Relaxed surfaces of Cu2HgSnTe4 (Pnma)

Miller indices refer to the conventional cell with roughly a = 15.6 Å, b = 8.8 Å, c = 7.2 Å. A slab's termination, or an adsorbate's site, needn't be the most stable one. Unless it was free, the lattice is the bulk crystal's, which may come from another functional.

A (100) slab (8 Cu, 4 Hg, 4 Sn and 16 Te atoms), relaxed in r2SCAN+rVV10:
32
Lattice="7.2197 0 0 0 8.8386 0 0 0 27.2495" pbc="T T F"
Te 5.239 4.45 7.137
Te 5.239 8.808 7.137
Cu 2.914 0.013 8.02
Cu 2.914 4.406 8.02
Te 1.764 6.629 8.203
Te 1.779 2.21 8.478
Hg 6.104 2.21 8.63
Sn 6.185 6.629 8.565
Hg 2.604 6.629 10.905
Sn 2.601 2.21 11.157
Te 5.406 2.21 11.347
Te 5.416 6.629 11.251
Cu 6.294 4.433 12.173
Cu 6.294 8.825 12.173
Te 1.616 4.446 12.485
Te 1.616 8.812 12.485
Te 5.604 0.027 14.764
Te 5.604 4.393 14.764
Cu 0.925 0.014 15.076
Cu 0.925 4.406 15.076
Te 1.814 6.629 15.902
Te 1.804 2.21 15.999
Sn 4.619 6.629 16.092
Hg 4.616 2.21 16.344
Hg 1.116 6.629 18.619
Sn 1.035 2.21 18.685
Te 5.44 6.629 18.772
Te 5.456 2.21 19.046
Cu 4.306 4.433 19.229
Cu 4.306 8.825 19.229
Te 1.981 0.031 20.112
Te 1.981 4.389 20.112

A (101) slab (24 Cu, 12 Hg, 12 Sn and 48 Te atoms), relaxed in r2SCAN+rVV10:
96
Lattice="8.8386 0 0 0 16.7573 0 0 0 33.5574" pbc="T T F"
Te 6.629 9.066 7.567
Te 2.21 9.035 7.802
Te 0.16 1.434 7.887
Te 4.259 1.434 7.887
Cu 4.467 10.091 8.337
Cu 8.791 10.091 8.337
Sn 2.21 16.201 8.363
Hg 6.629 0.453 8.875
Te 0.034 12.525 8.898
Te 4.386 12.525 8.898
Cu 4.422 3.517 9.237
Cu 8.836 3.517 9.237
Te 2.21 4.732 9.428
Te 6.629 4.668 9.698
Hg 6.629 7.581 9.826
Sn 2.21 7.515 10.09
Sn 6.629 12.936 10.462
Hg 2.21 13.043 10.678
Te 6.629 15.617 11.257
Te 2.21 15.793 11.266
Te 4.443 8.104 11.657
Te 8.814 8.104 11.657
Hg 2.21 3.757 12.086
Sn 6.629 3.618 12.3
Te 0.009 1.937 12.364
Te 4.411 1.937 12.364
Cu 4.423 16.044 12.487
Cu 8.835 16.044 12.487
Te 6.629 11.379 12.829
Te 2.21 11.42 12.981
Cu 0.006 10.201 13.201
Cu 4.414 10.201 13.201
Cu 4.425 6.795 13.852
Cu 8.832 6.795 13.852
Te 2.21 5.64 14.17
Te 6.629 5.632 14.224
Cu 0.01 0.944 14.721
Cu 4.409 0.944 14.721
Te 4.449 15.051 14.829
Te 8.809 15.051 14.829
Hg 6.629 13.201 14.926
Sn 2.21 13.412 14.963
Te 4.437 8.888 15.431
Te 8.821 8.888 15.431
Te 6.629 1.306 15.956
Te 2.21 1.406 15.961
Hg 6.629 4.042 16.531
Sn 2.21 4.132 16.535
Sn 6.629 9.515 17.022
Hg 2.21 9.605 17.026
Te 6.629 12.241 17.596
Te 2.21 12.341 17.602
Te 0.018 4.759 18.127
Te 4.402 4.759 18.127
Sn 6.629 0.235 18.594
Hg 2.21 0.446 18.631
Te 0.029 15.353 18.728
Te 4.39 15.353 18.728
Cu 4.43 12.703 18.836
Cu 8.828 12.703 18.836
Te 2.21 8.015 19.333
Te 6.629 8.007 19.388
Cu 0.006 6.852 19.705
Cu 4.413 6.852 19.705
Cu 4.425 3.446 20.357
Cu 8.833 3.446 20.357
Te 6.629 2.226 20.577
Te 2.21 2.268 20.729
Cu 0.004 14.36 21.07
Cu 4.416 14.36 21.07
Te 4.428 11.71 21.193
Te 8.83 11.71 21.193
Sn 2.21 10.029 21.257
Hg 6.629 9.889 21.471
Te 0.024 5.543 21.9
Te 4.395 5.543 21.9
Te 6.629 14.611 22.292
Te 2.21 14.787 22.3
Hg 6.629 0.604 22.879
Sn 2.21 0.711 23.095
Sn 6.629 6.131 23.468
Hg 2.21 6.066 23.731
Te 2.21 8.979 23.859
Te 6.629 8.914 24.13
Cu 0.002 10.13 24.321
Cu 4.417 10.13 24.321
Te 4.453 1.122 24.66
Te 8.805 1.122 24.66
Hg 2.21 13.194 24.682
Cu 0.048 3.556 25.22
Cu 4.372 3.556 25.22
Sn 6.629 14.203 25.194
Te 4.58 12.212 25.67
Te 8.678 12.212 25.67
Te 6.629 4.612 25.756
Te 2.21 4.581 25.99

A (011) slab (16 Cu, 8 Hg, 8 Sn and 32 Te atoms), relaxed in r2SCAN+rVV10 with the first 24 atoms held:
64
Lattice="11.4125 0 0 0 15.1222 0 0 0 25.5475" pbc="T T F"
Cu 7.441 1.48 10.634
Cu 1.735 6.081 10.634
Te 1.224 8.637 11.27
Te 6.93 14.046 11.27
Te 1.055 1.076 11.478
Te 6.761 6.485 11.478
Hg 3.408 2.556 12.094
Hg 9.114 5.005 12.094
Cu 6.24 9.041 12.105
Cu 0.534 13.642 12.105
Te 8.594 2.316 12.731
Te 2.888 5.245 12.731
Te 8.525 9.877 12.816
Te 2.819 12.806 12.816
Cu 10.879 1.48 13.442
Cu 5.172 6.081 13.442
Hg 2.298 10.117 13.453
Hg 8.004 12.566 13.453
Te 4.651 8.637 14.07
Te 10.358 14.046 14.07
Te 4.482 1.076 14.277
Te 10.188 6.485 14.277
Cu 9.677 9.041 14.913
Cu 3.971 13.642 14.913
Te 1.531 1.585 7.2
Te 7.237 5.976 7.2
Te 9.768 8.943 8.151
Te 4.061 13.741 8.151
Hg 7.016 8.584 8.412
Hg 1.31 14.099 8.412
Cu 3.656 1.129 8.485
Te 8.816 1.535 8.477
Te 3.109 6.026 8.477
Cu 9.362 6.432 8.485
Sn 11.294 2.391 9.292
Sn 5.588 5.171 9.292
Cu 3.119 8.193 9.699
Cu 8.825 14.49 9.699
Te 5.216 2.432 9.908
Te 10.922 5.129 9.908
Te 5.061 9.764 9.949
Te 10.767 12.92 9.949
Sn 10.372 10.112 10.59
Sn 4.665 12.572 10.59
Sn 6.747 2.55 14.958
Sn 1.041 5.011 14.958
Te 0.645 2.203 15.598
Te 6.351 5.358 15.598
Te 0.49 9.993 15.639
Te 6.196 12.69 15.639
Cu 2.587 0.632 15.848
Cu 8.293 6.929 15.848
Sn 5.825 9.952 16.256
Sn 0.118 12.732 16.256
Hg 10.103 1.023 17.136
Hg 4.396 6.538 17.136
Cu 2.05 8.69 17.063
Te 8.303 9.096 17.07
Te 2.597 13.587 17.07
Cu 7.756 13.993 17.063
Te 7.351 1.382 17.396
Te 1.645 6.18 17.396
Te 4.175 9.146 18.348
Te 9.881 13.537 18.348

A (001) slab (16 Cu, 8 Hg, 8 Sn and 32 Te atoms), relaxed in r2SCAN+rVV10:
64
Lattice="8.8386 0 0 0 15.1222 0 0 0 27.0087" pbc="T T F"
Sn 6.629 2.684 6.816
Te 0.014 8.933 7.516
Te 4.405 8.933 7.516
Te 2.21 13.075 7.739
Te 6.629 12.826 7.812
Hg 2.21 2.507 8.071
Te 6.629 5.25 8.236
Cu 4.468 6.547 8.181
Cu 8.79 6.547 8.181
Te 2.21 5.375 8.259
Te 4.634 1.264 8.403
Te 8.624 1.264 8.403
Sn 6.629 10.171 8.628
Hg 2.21 10.474 8.571
Cu 4.432 13.713 8.717
Cu 8.825 13.713 8.717
Cu 0.005 1.386 10.982
Cu 4.415 1.386 10.982
Hg 6.629 4.874 10.989
Sn 2.21 5.044 11.068
Te 4.428 13.909 11.297
Te 8.83 13.909 11.297
Te 6.629 9.79 11.445
Te 2.21 9.913 11.423
Te 2.21 2.331 11.832
Te 6.629 2.23 11.901
Te 4.433 6.35 12.103
Te 8.825 6.35 12.103
Cu 0.034 8.974 12.33
Cu 4.385 8.974 12.33
Sn 2.21 12.556 12.308
Hg 6.629 12.424 12.35
Sn 6.629 2.567 14.701
Hg 2.21 2.698 14.658
Cu 4.453 6.148 14.678
Cu 8.805 6.148 14.678
Te 0.014 8.772 14.905
Te 4.405 8.772 14.905
Te 2.21 12.892 15.108
Te 6.629 12.791 15.177
Te 6.629 5.21 15.586
Te 2.21 5.332 15.563
Te 0.009 1.213 15.712
Te 4.41 1.213 15.712
Sn 6.629 10.078 15.941
Hg 2.21 10.248 16.02
Cu 4.424 13.736 16.026
Cu 8.834 13.736 16.026
Cu 0.013 1.409 18.291
Cu 4.406 1.409 18.291
Hg 6.629 4.648 18.438
Sn 2.21 4.952 18.381
Te 0.215 13.858 18.605
Te 4.205 13.858 18.605
Te 6.629 9.747 18.749
Cu 0.049 8.575 18.828
Cu 4.371 8.575 18.828
Te 2.21 9.873 18.773
Hg 6.629 12.615 18.938
Te 2.21 2.296 19.196
Te 6.629 2.047 19.27
Te 4.434 6.189 19.493
Te 8.824 6.189 19.493
Sn 2.21 12.439 20.193

A (001) slab (24 Cu, 12 Hg, 12 Sn and 48 Te atoms), relaxed in r2SCAN+rVV10:
96
Lattice="8.8386 0 0 0 15.1222 0 0 0 34.2284" pbc="T T F"
Sn 6.629 2.674 6.758
Te 0.019 8.942 7.515
Te 4.4 8.942 7.515
Te 2.21 13.08 7.72
Te 6.629 12.83 7.808
Hg 2.21 2.501 7.997
Cu 4.465 6.545 8.138
Cu 8.793 6.545 8.138
Te 6.629 5.253 8.156
Te 2.21 5.37 8.189
Te 4.631 1.26 8.346
Te 8.626 1.26 8.346
Sn 6.629 10.175 8.619
Hg 2.21 10.486 8.571
Cu 4.428 13.711 8.713
Cu 8.83 13.711 8.713
Cu 0.002 1.401 10.922
Cu 4.418 1.401 10.922
Hg 6.629 4.95 10.918
Sn 2.21 5.074 10.997
Te 4.432 13.935 11.29
Te 8.826 13.935 11.29
Te 6.629 9.813 11.438
Te 2.21 9.953 11.433
Te 6.629 2.286 11.809
Te 2.21 2.356 11.755
Te 4.422 6.402 12.032
Te 8.835 6.402 12.032
Cu 0.032 9.028 12.35
Cu 4.387 9.028 12.35
Hg 6.629 12.443 12.348
Sn 2.21 12.595 12.307
Sn 6.629 2.543 14.602
Hg 2.21 2.64 14.578
Cu 4.433 6.17 14.596
Cu 8.825 6.17 14.596
Te 0.001 8.785 14.918
Te 4.418 8.785 14.918
Te 2.21 12.888 15.12
Te 6.629 12.774 15.163
Te 6.629 5.22 15.43
Te 2.21 5.307 15.45
Te 4.425 1.194 15.638
Te 8.833 1.194 15.638
Sn 6.629 10.099 15.977
Hg 2.21 10.23 15.997
Cu 4.434 13.697 16.028
Cu 8.824 13.697 16.028
Cu 0.015 1.425 18.2
Cu 4.405 1.425 18.2
Hg 6.629 4.892 18.231
Sn 2.21 5.023 18.252
Te 0.006 13.928 18.59
Te 4.414 13.928 18.59
Te 6.629 9.815 18.779
Te 2.21 9.902 18.799
Te 6.629 2.234 19.108
Te 2.21 2.348 19.065
Te 4.42 6.338 19.31
Te 8.838 6.338 19.31
Cu 0.014 8.953 19.632
Cu 4.406 8.953 19.632
Sn 2.21 12.579 19.627
Hg 6.629 12.482 19.65
Sn 6.629 2.528 21.921
Hg 2.21 2.68 21.88
Cu 4.452 6.094 21.879
Cu 8.806 6.094 21.879
Te 0.003 8.72 22.196
Te 4.416 8.72 22.196
Te 2.21 12.837 22.42
Te 6.629 12.766 22.473
Te 6.629 5.169 22.796
Te 2.21 5.309 22.79
Te 0.013 1.188 22.938
Te 4.406 1.188 22.938
Sn 6.629 10.049 23.231
Hg 2.21 10.172 23.31
Cu 4.421 13.721 23.306
Cu 8.837 13.721 23.306
Cu 0.009 1.411 25.516
Cu 4.41 1.411 25.516
Sn 2.21 4.947 25.61
Hg 6.629 4.636 25.657
Te 0.212 13.862 25.883
Te 4.207 13.862 25.883
Te 6.629 9.752 26.04
Cu 0.045 8.577 26.091
Cu 4.374 8.577 26.091
Te 2.21 9.869 26.072
Hg 6.629 12.621 26.231
Te 2.21 2.292 26.421
Te 6.629 2.043 26.509
Te 4.439 6.18 26.713
Te 8.819 6.18 26.713
Sn 2.21 12.449 27.471

A (112) slab (32 Cu, 16 Hg, 16 Sn and 64 Te atoms), relaxed in r2SCAN+rVV10 with the first 46 atoms held:
128
Lattice="17.5158 0 0 -8.5958 16.8831 0 0 0 27.5529" pbc="T T F"
Cu 10.193 13.479 11.609
Hg -3.159 13.634 11.616
Cu 12.261 0.857 11.695
Te 7.989 14.999 11.793
Te -5.481 15.212 11.779
Te 3.362 15.23 11.934
Te -0.766 15.118 12.033
Te 14.146 5.575 12.257
Te 10.018 5.464 12.356
Te 1.346 5.481 12.51
Te 5.391 5.695 12.497
Cu 9.715 2.954 12.595
Hg 5.552 2.861 12.719
Hg -0.976 7.06 12.674
Cu 3.187 7.215 12.68
Cu 7.973 10.045 13.234
Sn 5.688 14.327 13.203
Sn 12.215 10.148 13.292
Cu 1.445 14.306 13.319
Te 5.762 11.555 13.422
Te 9.89 11.702 13.398
Te 1.046 11.81 13.51
Te -2.999 11.665 13.666
Te 11.919 2.131 13.887
Te 7.874 1.986 14.043
Te 3.158 2.241 14.131
Te -0.97 2.094 14.155
Cu -1.121 16.373 14.234
Sn 14.22 3.648 14.261
Cu 0.947 3.751 14.319
Sn -5.363 16.352 14.35
Hg 3.368 10.935 14.834
Cu 5.733 6.581 14.873
Hg 9.896 6.736 14.879
Te 7.574 8.314 15.043
Cu -0.795 10.842 14.958
Te 3.529 8.101 15.056
Te -1.098 8.332 15.197
Te 12.29 8.22 15.296
Te 1.09 15.561 15.52
Te -3.038 15.449 15.619
Te 5.806 15.466 15.773
Te -7.665 15.68 15.76
Hg 12.079 0.162 15.937
Cu 16.243 0.317 15.943
Cu -3.341 12.939 15.858
Sn -5.369 13.075 7.339
Te -3.86 7.78 7.355
Te 8.43 15.816 7.374
Te -1.716 15.65 7.729
Te -4.961 15.946 7.651
Te 3.343 4.819 8.252
Sn 5.837 16.105 8.421
Te -1.054 5.156 8.473
Te 12.649 5.323 8.536
Te 7.513 5.423 8.493
Cu -7.21 16.876 8.601
Te 5.869 12.408 8.822
Cu -1.278 13.459 8.823
Cu -1.862 7.503 8.944
Te 1.005 12.402 8.876
Hg 10.047 4.308 8.981
Cu 5.566 3.972 9.117
Te -3.348 12.054 9.149
Cu -3.563 9.473 9.18
Te 9.879 12.787 9.167
Cu 7.623 14.224 9.312
Hg 3.429 7.156 9.494
Hg 3.524 13.399 9.77
Sn 1.09 4.26 9.932
Cu 3.43 0.129 9.957
Sn 7.711 0.159 9.99
Cu 14.609 4.314 10.043
Hg 10.012 10.209 10.002
Te 14.062 1.747 10.055
Te 5.385 1.724 10.19
Te 10.084 1.73 10.317
Te 1.322 1.557 10.59
Cu 11.908 6.142 10.819
Te -1.402 9.148 10.828
Te 7.513 9.205 10.837
Te 12.188 8.716 10.851
Sn 0.988 10.563 10.945
Cu 5.528 11.088 10.932
Sn 7.687 6.428 11.093
Te 3.554 9.284 11.076
Hg 16.137 0.921 11.627
Hg 10.298 12.874 15.926
Te 5.366 4.512 16.477
Sn 1.233 7.368 16.46
Cu 3.392 2.708 16.621
Sn 7.932 3.233 16.608
Te 1.407 4.59 16.716
Te 10.322 4.647 16.724
Te 14.248 5.08 16.702
Cu -2.988 7.654 16.734
Te 7.598 12.238 16.963
Te -1.164 12.066 17.236
Te 3.535 12.072 17.363
Cu 11.827 9.482 17.51
Te -5.142 12.049 17.498
Hg -1.092 3.586 17.551
Sn 7.83 9.536 17.621
Sn 1.209 13.637 17.563
Cu 5.49 13.667 17.596
Hg 5.396 0.396 17.783
Hg 5.49 6.639 18.059
Cu -7.299 16.455 18.241
Te 16.557 1.009 18.386
Te 12.268 1.742 18.404
Cu 12.483 4.322 18.373
Cu 3.354 9.824 18.436
Cu 10.782 6.293 18.609
Hg -1.127 9.487 18.572
Cu 10.198 0.337 18.73
Te 3.051 1.388 18.731
Te 7.915 1.394 18.677
Te -3.729 8.473 19.017
Cu 7.534 13.803 18.952
Te 1.407 8.372 19.06
Te 9.974 8.64 19.08
Sn -5.512 14.573 19.132
Te 5.577 8.976 19.3
Te 2.04 15.029 19.824
Te 5.285 14.733 19.902
Sn 14.289 0.72 20.214
Te 12.78 6.016 20.198
Te 9.41 14.863 20.179

A (012) slab (32 Cu, 16 Hg, 16 Sn and 64 Te atoms), relaxed in r2SCAN+rVV10:
128
Lattice="15.1222 0 0 0 19.0946 0 0 0 27.8192" pbc="T T F"
Te 2.738 10.642 7.413
Te 4.451 0.911 7.503
Te 13.926 8.522 7.605
Sn 5.105 6.272 7.747
Te 8.641 18.259 7.721
Cu 1.261 8.786 8.129
Te 1.857 18.977 8.053
Te 6.123 8.912 8.168
Te 12.814 16.204 8.211
Cu 6.235 18.485 8.349
Sn 10.876 0.72 8.409
Te 9.796 6.808 8.553
Te 2.382 6.634 8.838
Hg 2.463 16.443 8.833
Hg 13.256 10.63 9.042
Te 13.744 4.512 9.145
Te 5.309 16.219 9.071
Te 8.877 14.091 9.205
Cu 8.302 8.614 9.446
Hg 10.306 16.579 9.433
Cu 12.93 18.359 9.356
Sn 12.446 6.944 9.487
Hg 4.921 2.53 9.723
Cu 1.029 4.733 9.749
Sn 2.636 11.925 9.801
Cu 6.481 14.124 9.833
Te 1.106 14.338 9.942
Te 6.274 4.921 10.02
Cu 8.885 5.059 10.14
Te 9.74 2.599 10.286
Cu 13.574 15.176 10.341
Cu 1.368 0.32 10.549
Cu 6.295 9.748 10.56
Te 5.302 12.119 10.717
Te 12.762 12.644 10.7
Te 2.216 2.752 10.772
Te 13.946 0.685 11.105
Hg 12.283 3.213 11.191
Sn 9.961 12.544 11.191
Hg 2.564 7.832 11.339
Te 8.697 10.078 11.491
Sn 5.105 17.451 11.582
Te 6.394 0.804 11.659
Te 1.232 10.361 11.659
Cu 8.998 0.911 12.046
Te 12.916 8.183 12.03
Cu 13.732 10.619 12.014
Te 9.973 17.655 12.093
Te 2.395 17.772 12.243
Te 5.237 8.139 12.29
Cu 1.472 15.382 12.291
Cu 6.164 5.794 12.451
Te 8.781 5.91 12.632
Te 14.014 15.683 12.774
Sn 12.62 18.098 12.921
Hg 10.321 8.219 13.088
Sn 2.53 3.856 13.3
Hg 4.989 13.295 13.276
Te 1.24 6.318 13.39
Te 6.421 15.788 13.377
Cu 13.766 6.492 13.748
Te 12.798 4.133 13.782
Te 9.858 13.601 13.818
Cu 9.031 16.002 13.766
Te 5.237 4.053 14.037
Te 2.297 13.679 14.002
Cu 6.205 1.694 14.071
Cu 1.469 11.279 14.053
Te 8.801 1.868 14.429
Te 13.982 11.493 14.442
Sn 10.092 4.33 14.52
Hg 12.551 13.985 14.543
Hg 2.759 19.061 14.732
Sn 5.059 9.182 14.898
Te 6.453 11.598 15.045
Te 1.22 2.276 15.187
Cu 13.725 2.391 15.368
Te 12.798 0.047 15.529
Cu 9.033 11.898 15.528
Te 9.957 9.509 15.577
Te 2.412 9.626 15.726
Te 5.355 0.003 15.79
Cu 1.437 7.275 15.774
Cu 6.171 16.662 15.805
Te 13.955 7.382 16.16
Sn 12.666 9.829 16.237
Te 8.794 16.919 16.16
Te 1.136 17.202 16.328
Hg 10.125 0.354 16.48
Hg 4.722 4.972 16.629
Sn 2.4 14.737 16.628
Te 6.385 7.501 16.715
Te 9.777 5.434 17.047
Te 5.201 14.636 17.119
Te 12.863 15.161 17.103
Cu 8.929 7.866 17.27
Cu 13.856 17.533 17.259
Te 2.179 5.587 17.533
Cu 6.013 12.105 17.478
Cu 1.324 3.127 17.679
Te 13.836 3.265 17.799
Te 8.667 12.942 17.877
Cu 14.042 13.157 17.987
Sn 10.197 15.355 18.018
Cu 8.591 3.453 18.07
Hg 12.482 5.656 18.096
Sn 4.885 1.242 18.333
Hg 2.745 10.702 18.386
Cu 0.741 18.667 18.374
Cu 5.369 8.921 18.463
Te 1.316 13.19 18.614
Te 6.182 3.673 18.674
Te 12.87 11.061 18.749
Hg 5.695 16.65 18.777
Te 9.943 1.552 18.981
Hg 10.024 10.837 18.986
Te 2.235 1.378 19.266
Sn 3.315 7.466 19.41
Cu 13.796 8.796 19.47
Te 5.253 11.077 19.608
Te 13.685 18.368 19.651
Cu 8.822 18.494 19.69
Te 9.418 8.304 19.766
Sn 12.666 1.914 20.072
Te 1.08 9.022 20.098
Te 6.365 18.759 20.214
Te 12.012 7.275 20.316
Te 10.299 16.638 20.406

A (012) slab (32 Cu, 16 Hg, 16 Sn and 64 Te atoms), relaxed in r2SCAN+rVV10:
128
Lattice="15.1222 0 0 0 19.0946 0 0 0 27.6011" pbc="T T F"
Sn 2.579 9.205 6.864
Te 6.41 2.071 7.114
Te 1.474 11.791 7.298
Te 9.66 18.926 7.594
Te 5.273 9.543 7.861
Hg 5.071 18.946 7.901
Te 12.909 9.519 7.961
Te 2.255 19.052 8.043
Te 8.965 7.503 8.324
Sn 10.169 10.08 8.443
Sn 5.085 14.323 8.439
Te 13.851 16.798 8.455
Cu 8.405 1.734 8.59
Cu 14.472 11.387 8.583
Cu 6.508 7.549 8.737
Cu 1.183 16.962 8.935
Te 1.218 7.812 9.01
Hg 11.986 18.873 8.975
Te 6.367 16.83 9.121
Te 13.007 5.331 9.243
Hg 2.627 5.492 9.435
Te 9.895 14.892 9.44
Cu 8.968 17.284 9.399
Cu 6.41 2.997 9.511
Cu 13.743 7.707 9.539
Te 5.43 5.396 9.564
Te 2.426 14.88 9.573
Cu 1.306 12.605 9.705
Hg 10.598 6.146 10.15
Te 8.853 3.478 10.338
Sn 12.515 15.21 10.292
Hg 5.097 10.63 10.377
Sn 2.52 1.046 10.578
Te 1.093 3.461 10.631
Te 14.041 12.859 10.63
Te 6.306 13.13 10.779
Cu 13.571 3.788 11.142
Te 5.232 1.41 11.247
Te 12.696 1.362 11.209
Te 9.801 10.897 11.206
Cu 8.905 13.298 11.152
Te 2.387 10.914 11.322
Cu 6.137 18.131 11.354
Cu 1.453 8.57 11.461
Te 8.704 18.268 11.828
Te 14.002 8.74 11.92
Sn 10.016 1.629 12.03
Hg 2.498 15.984 12.126
Sn 5.208 6.449 12.216
Hg 12.37 11.057 12.159
Te 6.401 8.957 12.377
Te 1.148 18.52 12.392
Cu 13.669 18.749 12.822
Te 2.486 6.761 12.913
Te 9.981 6.808 12.856
Cu 8.963 9.144 12.855
Te 12.807 16.352 12.894
Cu 1.447 4.426 13
Te 5.168 16.424 12.968
Cu 6.059 14.059 13.17
Te 13.992 4.651 13.522
Te 8.648 14.288 13.542
Sn 12.641 7.085 13.703
Hg 10.153 16.719 13.71
Hg 4.969 2.375 13.891
Sn 2.481 12.01 13.898
Te 6.475 4.806 14.059
Te 1.131 14.444 14.079
Cu 9.064 5.036 14.431
Te 9.954 2.671 14.634
Cu 13.675 14.669 14.601
Te 2.315 2.742 14.707
Cu 6.159 9.951 14.747
Te 5.142 12.287 14.745
Te 12.636 12.333 14.688
Cu 1.453 0.345 14.779
Te 13.974 0.575 15.209
Te 8.721 10.138 15.225
Hg 2.752 8.038 15.442
Sn 9.915 12.646 15.385
Hg 12.624 3.111 15.476
Sn 5.106 17.465 15.571
Te 1.121 10.355 15.681
Te 6.418 0.826 15.773
Cu 13.669 10.525 16.141
Cu 8.986 0.964 16.247
Te 12.735 8.181 16.279
Cu 6.217 5.797 16.449
Te 5.321 8.197 16.395
Te 2.426 17.732 16.392
Te 9.891 17.685 16.355
Cu 1.551 15.306 16.459
Te 8.816 5.964 16.822
Te 1.081 6.236 16.972
Te 14.03 15.633 16.97
Sn 12.602 18.049 17.023
Hg 10.025 8.464 17.224
Sn 2.607 3.885 17.309
Te 6.27 15.617 17.263
Hg 4.524 12.949 17.451
Cu 13.817 6.489 17.896
Te 12.697 4.214 18.028
Te 9.692 13.698 18.037
Cu 1.379 11.387 18.062
Cu 8.712 16.097 18.09
Cu 6.155 1.811 18.202
Te 5.228 4.203 18.161
Hg 12.496 13.603 18.166
Te 2.115 13.764 18.358
Te 8.755 2.265 18.48
Hg 3.136 0.221 18.627
Te 13.905 11.283 18.592
Cu 13.939 2.133 18.666
Cu 8.614 11.546 18.864
Cu 0.651 7.707 19.018
Cu 6.717 17.361 19.012
Te 1.271 2.297 19.146
Sn 10.037 4.772 19.162
Sn 4.953 9.015 19.158
Te 6.157 11.592 19.277
Te 12.867 0.043 19.559
Te 2.213 9.576 19.64
Hg 10.051 0.148 19.7
Te 9.849 9.551 19.74
Te 5.462 0.169 20.007
Te 13.648 7.304 20.303
Te 8.712 17.024 20.487
Sn 12.543 9.89 20.737

A (010) slab (16 Cu, 8 Hg, 8 Sn and 32 Te atoms), relaxed in r2SCAN+rVV10 with the first 32 atoms held:
64
Lattice="7.2197 0 0 0 15.1222 0 0 0 29.757" pbc="T T F"
Te 5.469 2.316 11.559
Sn 2.658 2.453 11.559
Hg 6.292 5.005 11.559
Te 1.898 5.146 11.559
Te 5.36 9.877 11.559
Sn 0.952 10.014 11.559
Hg 4.537 12.566 11.559
Te 1.712 12.707 11.559
Te 1.671 1.076 13.766
Cu 6.364 1.48 13.778
Cu 2.754 6.081 13.759
Te 5.281 6.485 13.772
Te 1.939 8.637 13.766
Cu 4.465 9.041 13.778
Cu 0.855 13.642 13.759
Te 5.549 14.046 13.772
Te 5.508 2.415 15.979
Hg 2.682 2.556 15.979
Sn 6.268 5.109 15.979
Te 1.86 5.245 15.979
Te 5.322 9.976 15.979
Hg 0.928 10.117 15.979
Sn 4.562 12.67 15.979
Te 1.75 12.806 15.979
Te 1.671 1.076 18.191
Cu 6.364 1.48 18.179
Cu 2.754 6.081 18.198
Te 5.281 6.485 18.185
Te 1.939 8.637 18.191
Cu 4.465 9.041 18.179
Cu 0.855 13.642 18.198
Te 5.549 14.046 18.185
Sn 6.229 5.15 6.832
Sn 4.601 12.711 6.832
Te 1.881 5.351 7.083
Te 1.728 12.912 7.083
Te 5.715 2.331 7.155
Te 5.114 9.892 7.155
Hg 3.126 2.998 7.683
Hg 0.484 10.559 7.683
Te 1.714 1.091 9.334
Te 5.314 6.393 9.314
Te 1.896 8.652 9.334
Te 5.516 13.954 9.314
Cu 6.362 1.304 9.392
Cu 2.768 6.106 9.35
Cu 4.468 8.865 9.392
Cu 0.842 13.667 9.35
Te 5.512 2.523 20.316
Te 1.845 5.057 20.337
Te 5.317 10.084 20.316
Te 1.765 12.618 20.337
Sn 2.697 2.375 20.441
Sn 0.913 9.937 20.441
Hg 6.193 5.321 20.662
Hg 4.637 12.882 20.662
Cu 6.503 0.987 21.986
Cu 3.013 6.517 21.97
Cu 4.327 8.548 21.986
Cu 0.597 14.078 21.97
Te 1.735 1.149 22.685
Te 1.875 8.71 22.685
Te 5.36 6.461 22.955
Te 5.469 14.022 22.955
